Relaxed point defects in Al3Na3Sb2As4K6 (Ibam)

Each is one defect in a periodic cell, named by the atoms that it adds and removes. Nearby atoms may have rearranged, and its site needn't be the most stable one. Unless it was free, the lattice is the bulk crystal's, which may come from another functional.

One As vacancy (Al12As15K24Na12Sb8, atomic moments summing to 0.3 μB), relaxed in HSE06:
71
Lattice="-3.4196 7.5562 9.9164 3.4196 7.5562 -9.9164 -13.6784 0 0" pbc="T T T"
Na -6.841 7.548 -8.095
Al -3.422 7.586 -8.118
Na 0.01 7.591 -8.089
Al -10.242 7.555 -8.005
As -2.078 6.172 -6.553
As -4.79 8.994 -6.564
As -8.886 6.179 -6.406
As 2.113 8.946 -6.387
Al -3.44 7.586 -4.957
Na -0.033 7.515 -4.939
Na -6.882 7.733 -4.888
Al -10.393 7.379 -4.754
K -5.076 2.695 -3.355
As -11.875 5.859 -3.369
As -4.844 6.216 -3.36
As -2.038 8.965 -3.359
K -12.006 10.276 -3.363
K -8.494 12.457 -3.35
K -11.925 2.576 -3.341
K -8.51 4.784 -3.346
K -1.681 4.841 -3.349
K -4.995 10.414 -3.324
K -1.731 12.454 -3.332
Al -10.358 7.414 -2.047
Na -0.031 7.513 -1.794
Al -3.435 7.579 -1.798
Na -6.892 7.723 -1.811
Sb -11.609 9.059 -0.168
K -12.129 4.999 -0.052
K -5.304 5.062 -0.057
Sb -8.855 6.094 -0.12
Sb -5.405 1.534 0.004
K -8.699 2.537 0.012
K -1.853 2.535 -0.007
Sb -2.02 6.048 -0.005
Sb -4.825 9.084 0.016
K -1.554 10.087 -0.024
K -11.804 12.591 -0.017
K -4.986 12.609 0.035
Sb -8.25 13.636 0.002
Sb -12.276 1.473 0.057
K -8.361 10.141 0.098
Sb -1.401 13.62 0.073
Na -6.832 7.541 1.741
Na -13.653 7.581 1.706
Al -10.246 7.581 1.706
Al -3.422 7.55 1.792
K -11.895 2.752 3.302
K -8.528 4.877 3.327
K -1.668 4.877 3.33
As -11.609 6.206 3.299
As -8.892 8.979 3.306
K -12.021 10.241 3.305
K -5.101 2.716 3.355
As -4.796 6.149 3.361
As -2.04 8.927 3.356
K -5.154 10.258 3.352
K -1.773 12.353 3.36
K -8.62 12.474 3.392
Na -13.675 7.536 4.938
Al -10.247 7.592 4.922
Na -6.84 7.577 4.937
Al -3.423 7.543 4.958
As -8.862 6.236 6.539
As -11.63 8.954 6.536
As -15.727 6.158 6.571
As -4.79 8.925 6.569
Al -10.241 7.591 8.118
Al -3.425 7.543 8.152
Na -13.664 7.559 8.156
Na -6.821 7.56 8.171

One As vacancy (Al12As15K24Na12Sb8, charge -1), relaxed in HSE06:
71
Lattice="-3.4196 7.5562 9.9164 3.4196 7.5562 -9.9164 -13.6784 0 0" pbc="T T T"
Na -6.833 7.544 -8.069
Al -3.409 7.596 -8.117
Na -0.002 7.568 -8.092
Al -10.242 7.527 -7.994
As -4.784 8.998 -6.568
As -2.081 6.155 -6.547
As -8.885 6.154 -6.399
As 2.089 8.898 -6.388
Al -3.455 7.578 -4.959
Na -0.046 7.494 -4.93
Na -6.923 7.85 -4.855
Al -10.413 7.33 -4.743
K -5.06 2.693 -3.373
K -8.463 4.801 -3.355
As -11.918 5.796 -3.37
As -4.861 6.21 -3.369
As -2.044 8.945 -3.359
K -11.854 10.291 -3.381
K -11.893 2.545 -3.339
K -1.684 4.812 -3.349
K -4.995 10.443 -3.318
K -8.397 12.364 -3.342
K -1.713 12.436 -3.337
Al -10.385 7.371 -2.073
Na -6.927 7.821 -1.851
Na -0.037 7.494 -1.807
Al -3.452 7.564 -1.802
Sb -11.62 9.039 -0.188
K -5.319 5.079 -0.079
Sb -8.847 6.097 -0.141
Sb -5.371 1.549 -0.012
K -8.69 2.521 0.023
K -1.855 2.529 -0.002
K -12.13 4.978 -0.049
Sb -2.018 6.034 -0.007
Sb -4.822 9.066 0.042
K -1.549 10.061 -0.034
K -11.787 12.576 -0.027
K -4.993 12.593 0.016
Sb -8.243 13.646 0.008
Sb -12.265 1.444 0.066
K -8.362 10.149 0.08
Sb -1.408 13.603 0.076
Na -6.835 7.536 1.736
Na -13.649 7.564 1.701
Al -10.243 7.587 1.69
Al -3.407 7.544 1.804
K -11.929 2.766 3.328
K -8.546 4.86 3.347
K -1.669 4.854 3.343
As -11.594 6.218 3.286
As -8.891 8.993 3.293
K -12.044 10.22 3.309
K -5.1 2.706 3.354
As -4.797 6.142 3.371
As -2.013 8.917 3.373
K -5.138 10.258 3.359
K -1.796 12.336 3.368
K -8.637 12.488 3.401
Al -10.242 7.608 4.917
Na -6.827 7.591 4.926
Na -13.655 7.493 4.95
Al -3.414 7.537 4.965
As -8.828 6.287 6.531
As -11.633 8.962 6.54
As -15.73 6.152 6.575
As -4.78 8.923 6.567
Na -13.648 7.52 8.148
Al -3.426 7.532 8.147
Al -10.227 7.604 8.117
Na -6.804 7.574 8.168
